Relaxed structures: amorphous Al44Y29Si27 oxide

A learned potential made each cell by melting and quenching, and set its density. DFT then relaxed only the atoms.

A cell of the glass (Al13O49Si8Y9), relaxed in r2SCAN:
79
Lattice="10.0699 0 0 0 10.0699 0 0 0 10.0699" pbc="T T T"
O 2.765 8.78 0.232
O 5.666 9.698 0.335
Al 2.375 0.412 0.504
Si 9.797 1.615 0.712
Y 2.452 4.057 0.777
O 0.416 3.079 0.941
Y 5.699 1.655 1.068
O 6.605 4.077 1.121
Y 4.783 7.924 1.068
O 0.737 0.389 1.187
O 1.04 5.714 1.247
Y 9.065 4.925 1.254
Y 0.965 7.832 1.331
O 3.342 1.376 1.599
O 8.499 1.71 1.694
O 8.819 7.332 1.776
O 4.192 4.8 2.133
O 6.343 6.615 2.38
O 3.216 7.793 2.593
Al 6.062 4.858 2.668
Si 7.594 7.616 2.793
O 6.751 8.998 2.873
O 7.863 4.578 3.221
Al 2.783 1.404 3.271
O 6.561 1.719 3.383
Al 8.326 2.016 3.415
O 2.466 3.122 3.612
Al 3.554 4.541 3.761
O 1.013 7.698 3.75
Si 2.663 7.427 4.043
O 4.066 0.565 4.052
O 1.294 0.91 4.147
Al 6.752 0.12 4.162
O 5.272 4.531 4.307
O 8.321 7.46 4.282
O 8.536 0.46 4.383
O 9.533 3.037 4.395
O 2.801 5.908 4.545
Al 8.72 4.607 4.737
Si 9.85 7.331 4.84
Al 1.124 2.533 5.017
O 10.063 5.719 5.023
Al 0.009 0.14 5.181
O 3.29 8.391 5.217
Si 4.177 9.787 5.407
O 5.819 9.639 5.603
Al 5.789 4.648 5.948
O 0.111 8.58 5.855
O 2.134 3.382 6.149
O 7.554 4.789 6.068
O 0.341 1.345 6.416
O 3.549 0.362 6.737
O 5.338 3.082 6.676
O 5.073 5.868 6.913
O 7.726 1.821 7.044
Y 1.315 5.127 7.135
O 9.379 6.442 7.306
O 9.584 3.796 7.616
Al 9.385 2.056 7.656
Si 6.501 2.603 7.707
Y 3.334 2.462 7.844
Al 8.319 4.996 7.77
O 2.702 6.71 7.84
Y 2.293 8.944 8.044
Si 4.308 6.66 8.059
O 4.592 8.249 8.172
Y 6.265 9.595 8.178
O 6.871 4.031 8.495
O 7.887 8.353 8.468
O 2.2 4.097 8.749
Si 9.069 7.314 8.665
O 5.848 1.59 8.757
O 2.294 0.938 8.955
O 0.371 7.964 9.215
O 9.319 1.406 9.261
O 8.464 5.911 9.418
O 4.852 6.081 9.539
Al 5.624 4.485 9.808
O 4.409 3.249 9.862

A cell of the glass (Al13O49Si8Y9), relaxed in r2SCAN:
79
Lattice="10.0699 0 0 0 10.0699 0 0 0 10.0699" pbc="T T T"
O 7.295 5.246 0.031
Y 4.2 8.63 0.185
O 8.916 3.138 0.338
Si 8.799 4.716 0.335
O 1.386 7.174 0.273
O 5.086 3.497 0.404
O 7.531 0.991 0.498
O 7.74 7.73 0.565
Y 2.732 3.348 0.657
Al 5.7 5.136 0.815
O 2.544 10.067 0.943
Al 7.291 9.368 1.021
O 5.596 9.61 1.509
O 1.002 2.835 1.849
O 2.078 5.19 1.843
O 9.332 5.294 1.762
Si 1.97 6.83 1.756
Y 9.411 1.338 1.916
Y 5.73 1.684 1.926
O 3.396 7.503 2.066
O 3.608 2.033 2.191
O 8.405 9.442 2.429
Al 0.619 4.376 2.5
O 5.672 5.13 2.534
Al 2.692 0.584 2.641
Y 8.798 7.362 2.708
O 0.995 7.323 2.945
O 7.63 2.537 3.006
O 1.056 0.349 3.312
Si 5.891 5.682 4.026
O 6.86 6.993 4.043
O 3.724 9.855 3.95
O 0.242 4.447 4.139
O 5.587 1.886 4.33
Si 6.944 2.796 4.44
Y 3.035 7.713 4.379
O 6.643 4.405 4.847
O 4.55 6.019 4.869
Al 0.543 0.037 4.951
O 9.274 6.803 5.013
Al 4.715 0.578 5.206
Si 0.302 5.642 5.222
O 1.848 6.067 5.385
O 8.954 9.697 5.509
O 0.347 1.607 5.683
O 7.783 2.433 5.752
O 1.583 8.964 5.813
Y 7.567 8.025 5.936
O 5.891 9.685 6.157
O 3.633 1.192 6.421
Al 8.778 1.158 6.499
O 9.944 4.728 6.53
Al 0.553 3.079 6.582
O 2.249 3.393 6.626
Y 3.392 5.385 6.836
O 3.439 7.583 6.876
Y 7.866 4.396 7.137
Si 2.058 8.335 7.246
Si 3.231 2.344 7.425
O 7.248 6.509 7.58
O 9.46 2.484 7.744
O 4.438 3.456 7.733
O 0.943 7.233 7.787
Al 6.157 0.013 7.914
O 7.878 0.483 7.884
O 7.142 2.995 8.524
O 2.316 9.338 8.474
O 2.451 1.985 8.848
O 5.111 1.061 8.857
Al 5.528 2.726 8.924
O 2.287 5.168 8.871
O 6.025 8.631 8.852
Si 1.065 6.205 9.049
Al 8.535 1.769 9.183
O 9.706 5.425 9.232
Al 6.765 7.041 9.264
Al 1.655 0.471 9.559
O 10.06 0.804 9.87
O 5.131 6.489 9.948

A cell of the glass (Al13O49Si8Y9), relaxed in r2SCAN:
79
Lattice="10.0699 0 0 0 10.0699 0 0 0 10.0699" pbc="T T T"
Si 3.19 0.016 0.125
O 8.18 0.631 0.145
O 9.743 5.072 0.068
O 2.532 3.292 0.203
O 7.184 4.669 0.16
O 3.969 8.651 0.19
Si 6.597 0.215 0.408
Al 4.264 2.556 0.449
Y 1.753 5.427 0.378
O 1.623 9.676 0.416
O 5.87 6.819 0.465
O 5.9 1.664 0.659
Y 8.309 6.507 1.1
O 3.46 1.122 1.333
O 0.703 7.318 1.338
O 4.878 4.086 1.434
Y 1.035 1.907 1.492
O 6.495 9.351 1.717
Si 1.182 8.806 1.774
O 9.186 2.671 2.106
Y 7.05 3.017 2.114
O 1.133 4.256 2.277
Y 4.707 7.879 2.326
O 0.005 9.758 2.327
O 3.226 6.046 2.372
O 2.522 8.926 2.775
O 8.172 4.969 2.898
O 7.997 7.534 2.987
Al 4.602 4.776 3.117
Al 9.687 4.076 3.238
Y 8.159 9.656 3.348
Al 1.983 5.316 3.412
O 5.649 6.18 3.445
O 6.921 1.31 3.636
O 1.634 1.378 3.733
O 5.7 3.575 3.909
Al 7.346 6.204 3.906
O 3.168 4.236 4.137
Al 2.91 0.013 4.175
O 0.555 5.581 4.363
O 4.033 1.454 4.641
Al 5.753 2.009 4.67
O 9.712 3.034 4.664
O 4.463 8.692 4.673
Si 0.601 1.8 4.935
Al 3.164 2.899 5.239
O 9.858 0.468 5.349
O 7.854 6.256 5.564
O 7.777 9.191 5.585
O 2.325 9.331 5.677
Si 3.503 8.267 5.991
O 1.683 2.321 6.063
O 2.972 6.696 6.16
Y 0.27 6.144 6.423
Si 9.167 9.487 6.392
O 5.937 1.881 6.466
O 3.784 3.729 6.744
O 9.976 8.188 6.781
Si 7.217 6.042 7.043
Y 6.174 9.692 6.974
O 6.179 4.828 7.061
Al 5.46 3.307 7.403
Al 3.339 5.456 7.395
O 4.334 8.536 7.383
O 8.646 0.278 7.7
O 8.59 5.521 7.809
O 6.579 7.34 7.769
O 1.71 5.019 7.972
Y 2.099 2.612 8.257
O 8.216 2.747 8.516
O 3.403 0.973 8.9
Si 8.894 1.347 8.93
O 4.185 6.037 8.87
Al 5.142 7.752 9.047
O 4.971 3.46 9.074
Al 8.517 4.34 9.136
O 6.115 9.483 9.148
O 0.363 1.703 9.272
Al 5.428 5.073 10.002

A cell of the glass (Al14O49Si8Y8), relaxed in r2SCAN:
79
Lattice="10.0323 0 0 0 10.0323 0 0 0 10.0323" pbc="T T T"
O 6.079 9.557 0.138
Al 0.241 2.384 0.45
Al 3.017 1.254 0.695
Y 3.19 4.614 0.776
O 0.943 3.733 1.398
O 9.491 1.257 1.512
O 3.809 2.618 1.525
O 7.961 5.119 1.496
O 7.011 7.693 1.608
O 2.32 0.092 1.774
O 9.601 7.12 1.919
Al 6.105 9.236 1.92
Y 0.316 9.217 2.071
Si 8.084 6.615 2.193
O 6.67 2.729 2.397
O 5.301 5.26 2.382
O 4.549 7.974 2.446
O 4.849 0.344 2.501
Al 8.187 1.779 2.596
O 2.866 5.854 2.621
Al 5.032 2.084 2.67
O 7.493 0.113 2.791
Al 6.901 4.495 2.952
Al 3.357 9.321 2.983
Si 4.365 6.43 3.05
Al 0.719 3.442 3.164
O 1.896 8.183 3.404
O 9.143 2.844 3.62
O 7.625 6.131 3.666
Al 1.59 6.428 3.723
O 0.567 5.019 3.895
O 1.936 2.538 4.026
O 9.635 9.332 4.231
O 4.6 2.306 4.367
Al 7.916 9.533 4.409
O 2.984 0.182 4.595
O 4.382 6.529 4.625
O 6.901 4.084 4.765
Si 3.099 1.826 4.88
O 6.663 8.379 4.904
O 1.469 6.769 5.474
Y 9.131 4.458 5.561
Y 6.26 6.159 5.579
Y 1.29 9 5.576
O 7.393 0.614 5.655
Y 6.173 2.469 6.177
O 3.121 2.159 6.448
O 8.304 6.232 6.353
Al 6.348 9.343 6.355
O 8.384 2.894 6.972
O 3.213 5.522 7.026
Si 1.735 6.142 6.96
O 5.486 4.383 7.087
O 5.31 0.375 7.189
O 9.503 8.725 7.329
O 1.45 0.408 7.45
O 0.543 5.208 7.486
O 6.59 7.99 7.508
Al 8.316 7.415 7.595
O 1.902 7.613 7.698
Si 4.192 4.667 7.996
Al 2.677 1.797 8.121
Si 0.254 9.768 8.329
Si 8.321 2.245 8.441
O 6.76 1.951 8.73
O 3.269 3.512 8.678
O 9.186 0.857 8.753
Al 5.56 0.638 8.917
O 3.899 1.018 9.238
O 8.197 6.781 9.196
O 4.654 5.501 9.335
Si 2.178 7.747 9.324
O 9.086 3.251 9.497
Y 5.869 7.378 9.602
O 3.675 8.122 9.634
O 0.912 8.916 9.625
O 1.643 1.792 9.686
Y 9.657 5.439 9.928
O 1.7 6.328 9.984

A cell of the glass (Al13O49Si8Y9), relaxed in r2SCAN:
79
Lattice="10.0699 0 0 0 10.0699 0 0 0 10.0699" pbc="T T T"
O 2.932 0.695 0.01
O 7.826 2.332 0.039
O 1.106 2.413 0.064
O 4.979 8.544 0.479
O 5.116 5.933 0.835
O 0.231 9.954 1.001
O 3.867 3.26 1.1
Y 9.563 3.295 1.137
O 7.774 4.813 1.121
O 0.518 5.319 1.081
Si 6.399 9.143 1.084
Y 9.427 7.34 1.2
Al 2.052 6.113 1.268
Y 3.1 9.416 1.698
O 1.539 7.688 1.836
O 5.989 0.362 1.912
O 7.227 7.979 1.891
O 3.184 5.36 2.473
Al 4.775 6.349 2.504
Si 0.006 0.148 2.598
Si 3.458 3.699 2.623
Al 7.507 4.876 2.84
O 9.434 1.634 2.871
O 2.188 2.903 3.206
O 4.257 7.913 3.153
O 1.489 0.055 3.325
O 9.33 8.94 3.329
O 8.844 6.017 3.39
O 3.826 0.6 3.543
O 4.774 3.536 3.539
O 6.165 5.824 3.488
O 7.664 3.287 3.593
Y 5.897 1.582 3.658
Y 7.309 7.873 4.217
Al 2.286 1.486 4.34
Al 4.344 9.174 4.417
Al 9.187 2.537 4.564
O 1.195 6.025 4.724
O 6.032 9.533 4.711
Si 9.647 5.679 4.8
Y 1.086 8.404 4.937
O 0.578 1.592 5.198
O 9.483 4.169 5.156
Y 5.532 4.616 5.476
O 3.622 5.398 5.641
O 3.05 9.082 5.601
O 5.928 2.366 5.728
O 9.094 6.892 5.773
O 3.162 1.822 5.863
O 6.087 6.799 5.895
Si 2.123 5.58 6.108
O 8.437 1.873 6.179
O 9.877 9.246 6.492
Al 9.969 0.952 6.801
Si 7.002 2.322 6.907
O 1.597 4.278 6.863
O 1.779 6.933 6.955
Al 2.407 2.772 7.12
Si 6.022 7.373 7.404
Al 9.089 7.888 7.37
Y 3.425 0.056 7.576
O 6.875 3.803 7.563
O 7.415 8.132 7.641
O 1.418 1.377 7.724
O 4.704 8.221 7.936
O 6.742 1.171 8.043
O 3.596 2.819 8.427
O 5.776 6.139 8.497
O 9.325 0.725 8.602
Al 1.562 7.435 8.622
O 1.771 9.141 8.695
O 9.865 7.318 8.897
Si 7.837 0.948 9.254
Al 0.991 0.614 9.466
Al 4.606 7.068 9.581
Y 6.221 4.272 9.708
O 2.79 6.666 9.725
Al 2.894 2.442 9.98
O 7.458 9.638 10.011

A cell of the glass (Al13O49Si8Y9), relaxed in r2SCAN:
79
Lattice="10.0699 0 0 0 10.0699 0 0 0 10.0699" pbc="T T T"
O 5.878 8.61 0.154
Al 2.39 5.868 0.286
O 2.135 4.141 0.405
Al 5.292 5.1 0.59
O 6.707 6.215 0.607
O 4.014 6.327 0.795
O 6.105 1.759 1.027
O 2.884 1.575 1.146
O 8.57 8.368 1.07
Si 2.628 9.983 1.196
Al 7.804 2.079 1.277
O 1.122 6.648 1.302
Y 8.75 5.819 1.474
O 8.185 3.756 1.632
O 1.103 9.613 1.571
O 4.772 4.073 2.027
Y 5.501 7.915 2.143
O 3.877 9.501 2.08
O 8.692 1.301 2.56
Y 4.743 1.52 2.713
Y 9.311 9.348 2.913
Al 1.235 6.331 3.062
O 10.004 5.199 3.201
O 7.575 6.81 3.242
O 6.275 9.628 3.29
Si 4.212 4.807 3.364
O 2.686 5.381 3.464
Y 9.199 3.251 3.617
O 5.167 6.129 3.606
O 1.271 2.609 3.759
O 0.807 7.83 3.871
O 3.214 0.802 4.35
Si 6.696 6.039 4.359
O 6.181 1.721 4.581
O 4.354 3.745 4.582
O 6.984 4.453 4.594
Si 1.757 1.412 4.712
Si 6.562 0.136 4.762
O 0.597 0.237 4.944
O 8.112 9.981 5.148
Y 1.934 4.255 5.502
Al 5.979 3.22 5.558
Al 1.169 7.969 5.594
O 9.778 3.616 5.7
O 6.443 6.882 5.688
O 5.61 9.535 5.906
O 1.595 6.341 6.041
O 2.046 2.075 6.188
Al 9.472 10.008 6.238
O 9.729 8.271 6.605
O 2.468 8.653 6.59
Y 3.639 0.597 6.681
O 7.376 3.055 6.836
Al 5.892 8.025 6.839
O 4.918 2.655 6.91
Si 8.747 3.954 6.892
O 8.49 5.52 6.906
O 3.365 5.077 7.181
Al 2.835 6.842 7.338
Al 8.696 7.087 7.491
O 9.657 0.772 7.721
O 4.484 7.638 7.853
Al 4.07 3.766 7.997
O 7.253 8.055 7.972
O 9.535 3.474 8.259
O 4.959 0.26 8.395
O 3.116 2.469 8.727
Y 6.151 1.976 8.837
Si 9.609 1.959 8.809
O 1.972 6.769 8.901
O 5.28 4.071 9.247
O 9.042 6.921 9.226
Al 4.492 8.856 9.192
O 8.256 1.678 9.666
O 0.793 1.872 9.821
Al 7.402 7.749 9.806
O 2.833 9.267 9.795
Y 0.62 8.267 9.858
Si 2.229 2.601 10.058
